Relaxed point defects in In4Sb3As (P-43m)

Each is one defect in a periodic cell, named by the atoms that it adds and removes. Nearby atoms may have rearranged, and its site needn't be the most stable one. Unless it was free, the lattice is the bulk crystal's, which may come from another functional.

Cl in place of one Sb atom (As6ClIn24Sb17), relaxed in r2SCAN+rVV10:
48
Lattice="6.413 -6.413 6.413 6.413 -6.413 -6.413 6.413 12.8261 0" pbc="T T T"
In 8.124 -5.175 -5.001
In 11.293 -1.477 -4.784
In 11.383 4.807 -4.831
Sb 9.569 6.277 -3.261
Sb 9.738 -6.52 -3.175
Cl 6.427 -4.283 -3.195
Sb 9.624 0.12 -3.209
Sb 12.982 3.202 -3.153
In 7.434 -1.343 -2.124
In 14.382 -1.5 -1.591
In 7.84 4.8 -1.608
In 11.269 -11.194 -1.466
In 11.186 -4.759 -1.512
In 11.321 1.597 -1.529
In 4.687 1.659 -1.466
In 8.17 -8.06 -1.399
In 11.174 7.585 -1.411
Sb 9.309 -2.989 -0.351
Sb 3.309 -3.186 -0.123
Sb 16.091 -3.14 -0.052
As 6.357 0.083 -0.069
As 12.8 -6.289 0.018
As 12.848 0.018 -0.004
Sb 9.605 3.255 -0.023
As 6.417 6.409 -0.003
Sb 3.076 3.345 0.124
As 12.922 6.301 0.075
Sb 9.961 -9.474 0.338
In 8.026 -4.763 1.426
In 11.132 -1.564 1.379
In 14.418 -4.753 1.499
In 4.979 -1.58 1.501
In 7.966 1.554 1.501
In 14.481 1.571 1.483
In 8.034 7.99 1.467
In 11.283 4.84 1.624
In 11.831 -7.76 2.092
Sb 12.664 -3.22 3.124
Sb 9.613 -6.329 3.154
Sb 6.456 -3.243 3.207
Sb 9.591 -0.02 3.174
Sb 12.84 3.104 3.175
Sb 6.427 3.199 3.205
Sb 9.655 6.49 3.219
In 7.987 -7.984 4.724
In 7.866 -1.462 4.868
In 11.261 1.503 4.855
As 12.836 6.318 6.327

Cl in place of one Sb atom (As6ClIn24Sb17, charge -2), relaxed in r2SCAN+rVV10:
48
Lattice="6.413 -6.413 6.413 6.413 -6.413 -6.413 6.413 12.8261 0" pbc="T T T"
In 8.173 -5.083 -5.165
In 11.283 -1.475 -4.787
In 11.214 4.923 -4.784
In 8.074 1.486 -4.746
Cl 6.278 -3.36 -4.639
Sb 12.837 -3.173 -3.17
Sb 6.477 3.236 -3.21
Sb 12.782 3.172 -3.222
Sb 9.51 -6.376 -3.064
Sb 9.478 -0.246 -3.031
Sb 9.843 6.659 -3.047
In 7.214 -1.89 -1.809
In 5.621 -4.513 -1.705
In 11.228 1.461 -1.571
In 8.067 4.96 -1.593
In 11.216 -4.72 -1.486
In 14.35 -1.551 -1.467
In 14.174 4.878 -1.472
In 8.043 11.117 -1.525
In 5.054 1.552 -1.447
Sb 3.378 -3.322 -0.055
Sb 9.439 -3.088 -0.07
Sb 15.938 3.18 -0.092
Sb 3.297 3.261 -0.055
As 12.868 -6.292 -0.046
Sb 9.631 3.201 0.002
Sb 16.044 -3.216 0.056
As 6.468 -0.023 0.149
As 12.81 -0.005 0.055
As 6.476 6.4 0.052
As 12.779 6.404 0.182
In 11.097 -7.752 1.249
In 11.215 -1.597 1.54
In 8.09 -4.925 1.6
In 4.755 -1.491 1.608
In 14.437 1.469 1.606
In 7.984 1.574 1.617
In 11.278 4.794 1.649
In 8.047 7.995 1.554
Sb 6.42 -3.214 3.182
Sb 12.847 3.111 3.242
Sb 9.757 -6.45 3.34
Sb 9.66 0.011 3.267
Sb 9.609 6.385 3.274
In 4.914 -4.869 4.87
In 7.925 -1.547 4.857
In 11.325 1.522 4.962
As 12.832 6.276 6.33

Cl in place of one Sb atom (As6ClIn24Sb17, charge -1, atomic moments summing to 0.6 μB), relaxed in r2SCAN+rVV10:
48
Lattice="6.413 -6.413 6.413 6.413 -6.413 -6.413 6.413 12.8261 0" pbc="T T T"
In 8.135 -5.054 -5.192
In 11.233 -1.496 -4.814
In 8.051 1.468 -4.762
In 11.216 4.931 -4.774
Cl 6.367 -3.273 -4.429
Sb 12.72 3.134 -3.2
Sb 6.531 3.261 -3.198
Sb 9.493 -6.347 -3.098
Sb 9.391 -0.31 -3.036
Sb 9.882 6.703 -3.036
In 11.165 1.399 -1.562
In 8.096 4.999 -1.57
In 11.252 -4.754 -1.529
In 5.466 -4.379 -1.509
In 7.372 -2.033 -1.524
In 14.358 -1.585 -1.49
In 5.048 1.563 -1.508
In 14.203 4.843 -1.526
In 8.008 11.153 -1.547
As 12.881 -6.319 -0.077
Sb 3.285 3.243 -0.1
Sb 15.96 3.164 -0.113
Sb 9.58 -3.155 0.032
As 12.839 -0.005 0.032
Sb 9.631 3.201 -0.014
As 6.43 6.404 0.032
Sb 9.668 9.558 0.031
As 6.43 -6.395 0.11
Sb 16.041 -3.216 0.073
As 6.427 -0.024 0.112
In 11.126 -7.792 1.216
In 8.112 -4.948 1.624
In 11.293 -1.553 1.581
In 4.742 -1.475 1.617
In 14.453 1.481 1.598
In 7.984 1.562 1.574
In 11.287 4.841 1.569
In 7.97 7.952 1.589
Sb 6.423 -3.216 3.146
Sb 9.66 0.033 3.243
Sb 6.415 3.235 3.195
Sb 12.844 3.153 3.188
Sb 9.609 6.363 3.243
Sb 9.781 -6.495 3.315
In 4.905 -4.875 4.82
In 7.941 -1.551 4.812
In 11.319 1.571 4.929
As 12.8 6.3 6.324

Cl in place of one Sb atom (As12ClIn48Sb35, charge +2), relaxed in r2SCAN+rVV10:
96
Lattice="6.413 12.8261 6.413 6.413 6.413 -12.8261 -6.413 12.8261 -6.413" pbc="T T T"
Sb 3.18 19.248 -15.99
In 1.544 17.648 -14.369
In 4.853 27.188 -14.368
As 0.005 12.82 -12.818
Sb 3.219 16.016 -12.814
As 0.042 19.23 -12.816
As 6.415 19.242 -12.821
Sb 3.193 22.403 -12.823
As 6.409 25.648 -12.826
In 4.788 11.369 -11.377
In 1.552 14.362 -11.276
In 7.948 14.427 -11.287
In -1.557 17.681 -11.279
In 4.859 17.707 -11.286
In 4.862 24.121 -11.278
In 1.54 20.791 -11.234
Cl 6.405 9.63 -9.669
Sb 3.225 12.813 -9.569
Sb -0.002 16.022 -9.605
Sb 6.41 16.056 -9.618
Sb 3.208 19.23 -9.607
Sb 0.001 22.447 -9.593
Sb 6.412 22.444 -9.614
Sb 3.203 25.649 -9.616
Sb 6.416 28.836 -9.615
In 1.507 11.276 -7.961
In -1.574 14.365 -7.956
In 4.864 14.424 -7.958
In 1.538 17.698 -7.956
In 7.961 17.709 -7.956
In 4.858 20.799 -7.957
In 7.966 24.12 -7.961
In 4.865 27.193 -7.957
In 4.776 7.844 -7.862
In 1.551 24.117 -7.947
In 8.049 11.397 -7.849
As 0.005 6.417 -6.422
Sb 3.232 9.664 -6.424
As -0.014 12.832 -6.402
As 6.367 12.837 -6.402
Sb 3.198 16.042 -6.401
Sb 9.608 16.022 -6.423
Sb -3.23 16.079 -6.409
As 0.004 19.248 -6.405
As 6.404 19.24 -6.415
As 12.781 19.234 -6.419
Sb 3.205 22.448 -6.406
Sb 9.632 22.399 -6.414
Sb 3.213 28.853 -6.418
In -4.801 14.286 -4.964
In 1.552 7.962 -4.888
In -1.57 11.286 -4.873
In 1.547 14.377 -4.868
In 7.966 14.381 -4.855
In 11.288 17.646 -4.871
In -1.516 17.69 -4.863
In 4.861 17.706 -4.859
In 1.55 20.801 -4.856
In 7.924 20.797 -4.866
In 4.858 24.114 -4.868
In 4.867 11.285 -4.819
Sb 9.634 19.238 -3.26
Sb -3.201 6.409 -3.208
Sb 3.217 6.424 -3.216
Sb 0.008 9.629 -3.217
Sb 3.203 12.84 -3.196
Sb 0.015 16.033 -3.2
Sb 6.419 16.045 -3.209
Sb 3.202 19.243 -3.2
Sb -0.019 22.439 -3.199
Sb 6.395 22.446 -3.204
Sb 3.193 25.649 -3.205
In 1.536 4.87 -1.598
In -1.548 7.963 -1.563
In -1.523 14.381 -1.554
In 4.861 7.961 -1.54
In 1.543 11.29 -1.547
In 4.876 14.387 -1.545
In 1.553 17.701 -1.539
In 7.971 17.7 -1.541
In 4.858 20.788 -1.547
In 1.547 24.097 -1.548
As 0.04 6.415 -0.008
Sb 3.211 9.629 -0.007
As 6.412 12.829 0.003
Sb 3.211 16.033 -0.002
Sb 3.2 22.441 0.004
In 4.869 11.286 1.547
In 1.547 14.392 1.544
In 7.961 14.375 1.538
In 4.861 17.702 1.535
In 1.549 20.784 1.545
Sb 3.183 6.409 3.155
Sb 3.196 12.821 3.195
Sb 6.409 16.032 3.183
In 4.866 14.373 4.817

Cl in place of one Sb atom (As6ClIn24Sb17, charge +2), relaxed in HSE06:
48
Lattice="6.413 -6.413 6.413 6.413 -6.413 -6.413 6.413 12.8261 0" pbc="T T T"
In 8.054 -4.964 -4.969
In 11.306 4.799 -4.854
Cl 6.419 -3.218 -3.273
Sb 9.617 0 -3.266
Sb 9.641 6.395 -3.267
Sb 9.612 -6.428 -3.173
Sb 12.863 3.158 -3.217
In 11.307 -4.871 -1.57
In 14.4 -1.555 -1.556
In 11.285 1.521 -1.563
In 7.977 4.87 -1.564
In 8.066 -1.428 -1.452
In 4.859 1.598 -1.539
In 14.4 4.8 -1.541
In 11.194 7.831 -1.462
As 6.468 -6.44 -0.008
As 12.876 -6.414 -0.007
Sb 9.612 -3.258 -0.024
Sb 3.231 -3.173 -0.027
Sb 16.046 -3.215 -0.011
As 6.375 0.014 -0.001
As 12.831 -0.019 -0.019
As 19.207 -0.017 -0.006
Sb 16.065 3.139 0.014
Sb 9.633 3.198 -0.048
Sb 3.194 3.263 0.012
As 6.43 6.412 -0.021
In 11.206 -7.875 1.447
In 11.259 -1.547 1.518
In 7.996 1.559 1.525
In 11.266 4.843 1.525
In 8.002 7.938 1.514
In 7.973 -4.876 1.559
In 14.371 -4.818 1.552
In 4.868 -1.555 1.561
In 14.341 1.538 1.556
In 4.92 4.86 1.557
Sb 9.647 -6.411 3.241
Sb 6.422 -3.216 3.203
Sb 12.811 -3.181 3.194
Sb 9.63 0.004 3.181
Sb 6.445 3.192 3.2
Sb 12.816 3.207 3.198
Sb 9.631 6.394 3.182
In 7.975 -1.54 4.816
In 14.365 4.859 4.844
In 11.283 7.94 4.819
In 11.278 1.539 4.854

Cl in place of one Sb atom (As6ClIn24Sb17, charge +1, atomic moments summing to 0.5 μB), relaxed in HSE06:
48
Lattice="6.413 -6.413 6.413 6.413 -6.413 -6.413 6.413 12.8261 0" pbc="T T T"
In 7.966 -4.914 -4.92
In 11.309 4.807 -4.876
Sb 9.652 6.402 -3.27
Sb 9.617 -6.407 -3.197
Cl 6.391 -3.282 -3.173
Sb 9.616 -0.024 -3.248
Sb 12.86 3.167 -3.22
In 11.304 -4.855 -1.584
In 14.399 -1.551 -1.563
In 11.279 1.518 -1.574
In 14.408 4.82 -1.567
In 7.978 4.88 -1.579
In 7.964 -1.491 -1.511
In 4.87 1.6 -1.528
In 11.215 7.849 -1.475
Sb 9.635 3.206 -0.057
As 6.479 -6.432 -0.014
As 12.883 -6.396 -0.028
Sb 3.242 -3.164 -0.037
Sb 9.618 -3.233 -0.047
Sb 16.043 -3.218 -0.018
As 6.396 0.033 0.012
As 12.83 -0.023 -0.028
Sb 16.058 3.134 -0.011
Sb 3.196 3.244 0.023
As 6.439 6.426 -0.031
In 11.144 -7.803 1.373
In 7.987 -4.85 1.543
In 11.257 -1.549 1.509
In 14.344 1.532 1.54
In 7.992 1.58 1.531
In 4.914 4.873 1.536
In 11.269 4.859 1.506
In 8.008 7.959 1.505
In 14.388 -4.831 1.562
In 4.871 -1.531 1.552
Sb 9.638 -6.392 3.24
Sb 6.423 -3.209 3.191
Sb 12.813 -3.184 3.189
Sb 9.63 0.005 3.174
Sb 6.441 3.214 3.196
Sb 12.816 3.2 3.165
Sb 9.634 6.402 3.176
In 7.989 -1.551 4.82
In 11.283 1.545 4.84
In 14.358 4.845 4.817
In 11.305 7.929 4.815
As 12.814 6.377 6.389

Cl in place of one Sb atom (As6ClIn24Sb17), relaxed in HSE06:
48
Lattice="6.413 -6.413 6.413 6.413 -6.413 -6.413 6.413 12.8261 0" pbc="T T T"
In 8.127 -5.172 -4.999
In 11.285 -1.482 -4.792
In 11.374 4.803 -4.834
Sb 9.573 6.277 -3.256
Sb 9.736 -6.518 -3.178
Cl 6.423 -4.29 -3.201
Sb 9.628 0.121 -3.219
Sb 12.975 3.207 -3.158
In 7.45 -1.33 -2.112
In 14.386 -1.502 -1.59
In 7.852 4.8 -1.604
In 11.276 -11.195 -1.475
In 11.191 -4.755 -1.524
In 11.319 1.599 -1.538
In 4.701 1.659 -1.48
In 8.167 -8.06 -1.409
In 11.174 7.587 -1.411
Sb 9.326 -3 -0.332
Sb 3.298 -3.204 -0.111
As 6.352 0.084 -0.058
As 12.809 -6.285 0.01
Sb 16.086 -3.144 -0.05
As 12.846 0.02 -0.007
Sb 9.606 3.245 -0.022
As 6.416 6.411 -0.006
Sb 3.088 3.328 0.11
As 12.919 6.298 0.077
Sb 9.945 -9.485 0.322
In 8.02 -4.762 1.437
In 11.132 -1.561 1.388
In 14.417 -4.748 1.504
In 4.962 -1.586 1.502
In 7.962 1.562 1.51
In 14.479 1.57 1.494
In 8.031 7.986 1.483
In 11.276 4.832 1.62
In 11.817 -7.746 2.083
Sb 12.676 -3.207 3.127
Sb 9.607 -6.329 3.162
Sb 6.453 -3.228 3.205
Sb 9.589 -0.013 3.176
Sb 12.844 3.116 3.176
Sb 6.423 3.213 3.203
Sb 9.658 6.482 3.221
In 7.995 -7.994 4.731
In 7.879 -1.468 4.868
In 11.261 1.512 4.85
As 12.839 6.316 6.329

Cl in place of one Sb atom (As6ClIn24Sb17, charge -2), relaxed in HSE06:
48
Lattice="6.413 -6.413 6.413 6.413 -6.413 -6.413 6.413 12.8261 0" pbc="T T T"
In 8.17 -5.082 -5.167
In 11.283 -1.483 -4.791
In 8.065 1.498 -4.753
In 11.221 4.91 -4.786
Cl 6.292 -3.345 -4.64
Sb 12.834 -3.164 -3.161
Sb 6.475 3.232 -3.202
Sb 12.788 3.177 -3.211
Sb 9.516 -6.376 -3.079
Sb 9.497 -0.216 -3.05
Sb 9.818 6.63 -3.064
In 7.245 -1.879 -1.788
In 5.589 -4.522 -1.693
In 11.226 1.473 -1.571
In 8.068 4.946 -1.589
In 11.21 -4.72 -1.496
In 14.359 -1.548 -1.47
In 5.043 1.548 -1.459
In 14.193 4.877 -1.477
In 8.048 11.118 -1.527
As 12.864 -6.294 -0.057
Sb 9.458 -3.1 -0.052
Sb 15.942 3.18 -0.084
Sb 3.299 3.252 -0.058
Sb 3.36 -3.312 -0.034
As 12.807 -0.006 0.05
Sb 9.631 3.2 0.011
As 6.473 6.4 0.045
Sb 16.044 -3.216 0.052
As 6.457 -0.004 0.16
As 12.791 6.388 0.185
In 11.099 -7.755 1.248
In 11.221 -1.604 1.547
In 8.083 -4.92 1.605
In 4.761 -1.497 1.611
In 14.429 1.474 1.605
In 7.981 1.585 1.626
In 8.04 7.997 1.561
In 11.28 4.788 1.651
Sb 6.42 -3.213 3.188
Sb 12.849 3.113 3.25
Sb 9.75 -6.453 3.327
Sb 9.654 0.006 3.259
Sb 9.613 6.386 3.266
In 4.904 -4.865 4.865
In 7.937 -1.552 4.856
In 11.317 1.52 4.953
As 12.83 6.28 6.324

Cl in place of one Sb atom (As6ClIn24Sb17, charge -1, atomic moments summing to 0.6 μB), relaxed in HSE06:
48
Lattice="6.413 -6.413 6.413 6.413 -6.413 -6.413 6.413 12.8261 0" pbc="T T T"
In 8.135 -5.051 -5.192
In 11.236 -1.503 -4.814
In 8.044 1.478 -4.768
In 11.22 4.92 -4.779
Cl 6.374 -3.265 -4.432
Sb 12.827 -3.173 -3.209
Sb 12.731 3.146 -3.195
Sb 6.523 3.25 -3.193
Sb 9.501 -6.353 -3.113
Sb 9.862 6.679 -3.05
Sb 9.409 -0.282 -3.048
In 11.167 1.417 -1.566
In 8.095 4.982 -1.574
In 8.016 11.152 -1.55
In 11.243 -4.753 -1.538
In 5.444 -4.389 -1.496
In 7.397 -2.023 -1.512
In 14.364 -1.58 -1.493
In 5.034 1.557 -1.515
In 14.217 4.846 -1.527
As 12.875 -6.32 -0.085
Sb 3.287 3.237 -0.1
Sb 15.962 3.167 -0.108
Sb 9.59 -3.165 0.04
As 12.833 -0.006 0.03
Sb 9.631 3.202 -0.006
As 6.433 6.402 0.029
Sb 9.66 9.568 0.044
As 6.434 -6.407 0.117
Sb 16.041 -3.217 0.066
As 6.421 -0.013 0.118
In 11.126 -7.795 1.217
In 8.103 -4.939 1.625
In 11.293 -1.562 1.585
In 4.753 -1.485 1.621
In 14.447 1.489 1.598
In 7.983 1.571 1.583
In 11.285 4.832 1.579
In 7.968 7.959 1.591
Sb 6.424 -3.216 3.161
Sb 9.659 0.03 3.237
Sb 12.845 3.151 3.199
Sb 9.606 6.367 3.236
Sb 9.77 -6.492 3.3
In 4.893 -4.874 4.818
In 7.953 -1.552 4.812
In 11.314 1.564 4.924
As 12.803 6.302 6.319

W in place of one In atom (As6In23Sb18W, charge +1, atomic moments summing to 1.7 μB), relaxed in r2SCAN+rVV10:
48
Lattice="6.413 -6.413 6.413 6.413 -6.413 -6.413 6.413 12.8261 0" pbc="T T T"
As 6.471 -6.355 -6.357
W 7.911 -4.925 -4.927
In 11.261 4.867 -4.838
Sb 9.528 -6.303 -3.311
Sb 6.534 -3.303 -3.318
Sb 9.614 0.018 -3.229
Sb 6.393 3.209 -3.176
Sb 12.83 3.199 -3.224
Sb 9.601 6.433 -3.212
In 11.27 -11.246 -1.552
In 7.93 -7.925 -1.577
In 4.903 -4.879 -1.579
In 11.267 -4.839 -1.561
In 7.998 -1.55 -1.56
In 1.584 -1.544 -1.55
In 14.373 -1.539 -1.543
In 4.849 1.536 -1.52
In 11.28 1.55 -1.546
In 7.972 4.862 -1.541
Sb 9.611 -9.579 -0.028
As 12.814 -6.407 -0.023
Sb 3.235 -3.22 -0.026
Sb 9.62 -3.207 0.011
Sb 16.027 -3.199 0.005
As 6.413 -0.028 -0.02
As 12.826 0.007 0.002
Sb 9.614 3.19 0.012
As 6.407 6.399 -0.002
As 12.816 6.411 0.006
Sb 3.114 3.112 0.12
In 11.299 -7.965 1.529
In 7.954 -4.87 1.545
In 14.341 -4.85 1.547
In 4.85 -1.542 1.538
In 14.365 1.586 1.538
In 7.973 7.954 1.535
In 11.294 -1.54 1.555
In 7.971 1.496 1.551
In 4.88 4.867 1.574
In 11.267 4.861 1.555
Sb 9.642 -6.417 3.197
Sb 6.407 -3.19 3.205
Sb 9.63 -0.029 3.242
Sb 6.44 3.193 3.195
Sb 12.813 3.221 3.228
Sb 9.625 6.417 3.215
In 7.951 -1.57 4.894
In 11.276 1.549 4.885

W in place of one In atom (As6In23Sb18W, charge -1, atomic moments summing to 1.6 μB), relaxed in r2SCAN+rVV10:
48
Lattice="6.413 -6.413 6.413 6.413 -6.413 -6.413 6.413 12.8261 0" pbc="T T T"
W 7.848 -5.037 -5.018
In 11.211 4.818 -4.802
Sb 6.589 -3.373 -3.384
Sb 9.537 -6.238 -3.335
Sb 12.831 -3.197 -3.196
Sb 9.635 -0.028 -3.2
Sb 6.397 3.2 -3.198
Sb 12.857 3.215 -3.194
Sb 9.601 6.443 -3.184
In 11.247 -11.233 -1.579
In 7.979 -7.856 -1.591
In 11.284 -4.891 -1.553
In 4.933 -4.822 -1.601
In 7.917 -1.6 -1.593
In 11.287 1.54 -1.555
In 1.553 -1.484 -1.509
In 14.381 -1.531 -1.545
In 4.835 1.58 -1.486
In 7.949 4.868 -1.545
Sb 9.6 -9.565 -0.03
As 6.406 -6.388 0.009
As 12.829 -6.438 0.003
Sb 3.257 -3.181 -0.032
Sb 9.628 -3.209 -0.019
Sb 16.005 -3.231 0.001
As 6.441 0.007 -0.016
As 12.834 0.009 0.01
Sb 9.624 3.197 0.001
As 6.41 6.426 -0.003
As 19.129 0.015 0.053
Sb 3.101 3.055 0.203
In 11.279 -1.55 1.546
In 14.377 1.582 1.54
In 4.862 4.848 1.519
In 11.285 4.868 1.543
In 7.98 7.994 1.506
In 11.325 -8.011 1.571
In 7.978 -4.856 1.556
In 14.364 -4.901 1.573
In 4.861 -1.482 1.554
In 7.968 1.535 1.573
Sb 9.66 -6.418 3.208
Sb 6.422 -3.169 3.209
Sb 9.622 -0.031 3.237
Sb 12.843 3.239 3.226
Sb 9.61 6.428 3.18
In 11.287 1.557 4.856
In 8.01 -1.613 4.953

W in place of one In atom (As6In23Sb18W, charge -3), relaxed in r2SCAN+rVV10:
48
Lattice="6.413 -6.413 6.413 6.413 -6.413 -6.413 6.413 12.8261 0" pbc="T T T"
W 7.797 -5.044 -5.03
In 7.969 1.493 -4.796
In 11.251 4.839 -4.804
Sb 9.43 -6.278 -3.422
Sb 6.587 -3.41 -3.388
Sb 12.755 -3.185 -3.159
Sb 9.642 -0.082 -3.177
Sb 6.398 3.201 -3.173
Sb 9.611 6.413 -3.158
Sb 12.845 3.217 -3.145
In 11.248 -11.217 -1.563
In 8.004 -7.856 -1.552
In 11.239 -5.034 -1.618
In 4.954 -4.828 -1.58
In 7.874 -1.622 -1.573
In 14.37 -1.559 -1.537
In 1.573 -1.478 -1.495
In 11.278 1.506 -1.542
In 4.85 1.565 -1.452
In 7.931 4.884 -1.508
Sb 9.645 -3.244 -0.061
Sb 9.598 -9.585 0.016
As 12.817 -6.426 0.045
Sb 3.274 -3.181 -0.023
Sb 16.012 -3.234 0.036
As 6.465 0.014 0.031
As 12.831 -0.014 0.038
As 19.135 0.015 0.017
Sb 9.627 3.193 0.01
As 6.398 6.452 0.03
As 6.414 -6.393 0.053
Sb 3.013 2.975 0.157
In 4.802 4.781 1.442
In 7.968 8.03 1.518
In 11.345 -8.03 1.617
In 7.992 -4.832 1.574
In 11.245 -1.579 1.555
In 4.86 -1.469 1.578
In 14.38 1.549 1.57
In 7.942 1.593 1.621
In 11.283 4.866 1.569
Sb 9.668 -6.408 3.216
Sb 6.426 -3.153 3.226
Sb 9.61 -0.013 3.24
Sb 12.856 3.237 3.242
Sb 9.593 6.44 3.197
In 11.293 1.563 4.866
In 8.001 -1.587 4.983

W in place of one In atom (As6In23Sb18W, charge -2, atomic moments summing to 0.6 μB), relaxed in r2SCAN+rVV10:
48
Lattice="6.413 -6.413 6.413 6.413 -6.413 -6.413 6.413 12.8261 0" pbc="T T T"
As 6.414 -6.319 -6.345
W 7.889 -4.969 -4.965
In 11.273 4.881 -4.849
Sb 9.513 -6.276 -3.36
Sb 6.562 -3.371 -3.376
Sb 12.807 -3.188 -3.191
Sb 9.636 -0.039 -3.196
Sb 6.397 3.198 -3.2
Sb 12.83 3.221 -3.188
Sb 9.611 6.417 -3.182
In 11.269 -11.243 -1.555
In 7.987 -7.879 -1.585
In 11.259 -4.926 -1.586
In 4.924 -4.819 -1.592
In 7.902 -1.603 -1.592
In 1.559 -1.48 -1.506
In 14.39 -1.547 -1.543
In 11.285 1.531 -1.547
In 4.84 1.565 -1.493
In 7.938 4.873 -1.537
Sb 9.601 -9.582 -0.018
As 6.408 -6.398 0.009
As 12.821 -6.424 -0.005
Sb 3.248 -3.188 -0.027
Sb 9.627 -3.219 -0.033
Sb 16.03 -3.218 0.025
As 6.442 0 -0.006
As 12.839 -0.002 0.015
Sb 9.621 3.198 0.004
As 6.399 6.431 0.011
Sb 3.069 3.045 0.139
In 11.266 -1.558 1.543
In 4.827 4.82 1.488
In 7.964 8.003 1.523
In 11.33 -8.01 1.575
In 7.978 -4.862 1.55
In 14.372 -4.901 1.573
In 4.86 -1.495 1.561
In 7.949 1.553 1.576
In 14.387 1.564 1.553
In 11.287 4.867 1.553
Sb 9.657 -6.419 3.197
Sb 6.421 -3.182 3.2
Sb 9.617 -0.014 3.226
Sb 12.852 3.235 3.229
Sb 9.613 6.436 3.191
In 7.989 -1.592 4.928
In 11.287 1.562 4.859

W in place of one In atom (As6In23Sb18W, atomic moments summing to 2.4 μB), relaxed in r2SCAN+rVV10:
48
Lattice="6.413 -6.413 6.413 6.413 -6.413 -6.413 6.413 12.8261 0" pbc="T T T"
W 7.838 -5.015 -5.034
In 11.225 4.828 -4.834
Sb 9.528 -6.23 -3.325
Sb 6.601 -3.331 -3.337
Sb 9.637 -0.002 -3.209
Sb 6.391 3.204 -3.163
Sb 12.849 3.215 -3.214
Sb 9.607 6.441 -3.209
In 11.237 -11.234 -1.58
In 7.967 -7.877 -1.602
In 11.281 -4.877 -1.556
In 4.93 -4.848 -1.606
In 7.972 -1.566 -1.566
In 1.577 -1.541 -1.548
In 14.371 -1.538 -1.54
In 4.835 1.554 -1.481
In 11.292 1.553 -1.549
In 7.971 4.873 -1.541
Sb 9.605 -9.563 -0.027
As 6.411 -6.399 0
As 12.816 -6.424 0.008
Sb 3.262 -3.198 -0.028
Sb 9.633 -3.211 -0.001
Sb 15.999 -3.229 0.004
As 6.434 -0.01 -0.005
As 12.823 0.004 0.012
As 19.166 -0.02 -0.016
Sb 9.626 3.197 0.008
As 6.418 6.424 -0.004
Sb 3.121 3.108 0.18
In 14.366 1.584 1.533
In 4.884 4.867 1.542
In 11.279 4.875 1.546
In 7.981 7.981 1.516
In 11.325 -8.005 1.571
In 7.968 -4.86 1.553
In 14.347 -4.88 1.579
In 11.282 -1.552 1.563
In 4.847 -1.493 1.563
In 7.975 1.523 1.573
Sb 9.655 -6.416 3.207
Sb 6.411 -3.174 3.209
Sb 6.424 3.207 3.21
Sb 12.818 3.223 3.219
Sb 9.604 6.418 3.194
Sb 9.621 -0.038 3.251
In 7.971 -1.596 4.94
In 11.277 1.551 4.874

W in place of one In atom (As6In23Sb18W, charge +2, atomic moments summing to 0.9 μB), relaxed in r2SCAN+rVV10:
48
Lattice="6.413 -6.413 6.413 6.413 -6.413 -6.413 6.413 12.8261 0" pbc="T T T"
As 6.483 -6.34 -6.355
W 7.898 -4.914 -4.922
In 11.252 4.865 -4.838
Sb 9.466 -6.276 -3.306
Sb 6.564 -3.316 -3.312
Sb 9.604 0.015 -3.248
Sb 6.394 3.223 -3.172
Sb 12.823 3.2 -3.231
Sb 9.591 6.447 -3.23
In 1.577 -1.545 -1.555
In 14.357 -1.538 -1.55
In 11.275 1.546 -1.559
In 14.31 4.894 -1.559
In 11.286 7.932 -1.565
In 11.252 -11.24 -1.548
In 11.282 -4.828 -1.548
In 8.011 -1.538 -1.548
In 4.87 1.54 -1.514
In 7.978 4.877 -1.544
Sb 9.597 -9.58 -0.019
As 12.818 -6.404 -0.01
Sb 3.226 -3.204 -0.019
Sb 9.613 -3.217 0.016
Sb 16.018 -3.19 -0.007
As 6.43 -0.012 -0.012
As 12.82 0.01 -0.01
Sb 9.616 3.197 -0.005
As 6.418 6.413 -0.008
As 12.804 6.422 0.015
Sb 3.078 3.101 0.137
In 11.269 -7.943 1.517
In 14.339 -4.832 1.546
In 4.866 -1.531 1.521
In 11.303 -1.533 1.548
In 8.001 1.503 1.55
In 14.335 1.592 1.537
In 7.979 7.959 1.543
In 7.937 -4.862 1.554
In 4.912 4.892 1.583
In 11.254 4.86 1.554
Sb 9.637 -6.4 3.215
Sb 6.394 -3.178 3.221
Sb 9.635 -0.034 3.242
Sb 6.444 3.179 3.184
Sb 12.799 3.228 3.231
Sb 9.62 6.416 3.218
In 7.944 -1.554 4.895
In 11.272 1.55 4.888

W in place of one In atom (As6In23Sb18W, atomic moments summing to 0.9 μB), relaxed in HSE06:
48
Lattice="6.413 -6.413 6.413 6.413 -6.413 -6.413 6.413 12.8261 0" pbc="T T T"
As 6.464 -6.351 -6.32
W 7.913 -4.926 -4.913
In 11.259 4.861 -4.82
Sb 9.53 -6.307 -3.325
Sb 6.52 -3.315 -3.337
Sb 9.614 0.009 -3.219
Sb 6.39 3.203 -3.193
Sb 12.836 3.201 -3.211
Sb 9.603 6.432 -3.196
In 7.958 -7.911 -1.585
In 4.909 -4.854 -1.582
In 11.251 -4.854 -1.575
In 7.971 -1.583 -1.587
In 11.276 1.552 -1.553
In 7.964 4.854 -1.55
In 11.288 -11.249 -1.543
In 1.57 -1.523 -1.536
In 14.385 -1.54 -1.55
In 4.83 1.566 -1.513
Sb 9.609 -9.585 -0.03
As 12.819 -6.412 -0.032
Sb 3.228 -3.213 -0.027
Sb 9.62 -3.206 0.003
Sb 16.033 -3.198 0.009
As 6.417 -0.021 -0.034
As 12.832 0.009 0.001
Sb 9.614 3.193 0.009
As 6.4 6.397 0
As 12.817 6.412 0.008
Sb 3.104 3.094 0.148
In 11.296 -7.973 1.531
In 14.35 -4.859 1.547
In 4.851 -1.537 1.538
In 7.964 1.51 1.547
In 14.378 1.584 1.545
In 7.973 7.963 1.536
In 7.962 -4.865 1.551
In 11.286 -1.541 1.551
In 4.861 4.853 1.569
In 11.267 4.857 1.559
Sb 9.644 -6.416 3.199
Sb 6.413 -3.186 3.203
Sb 9.623 -0.021 3.228
Sb 6.434 3.199 3.202
Sb 12.826 3.224 3.227
Sb 9.632 6.428 3.213
In 7.987 -1.589 4.904
In 11.273 1.553 4.871
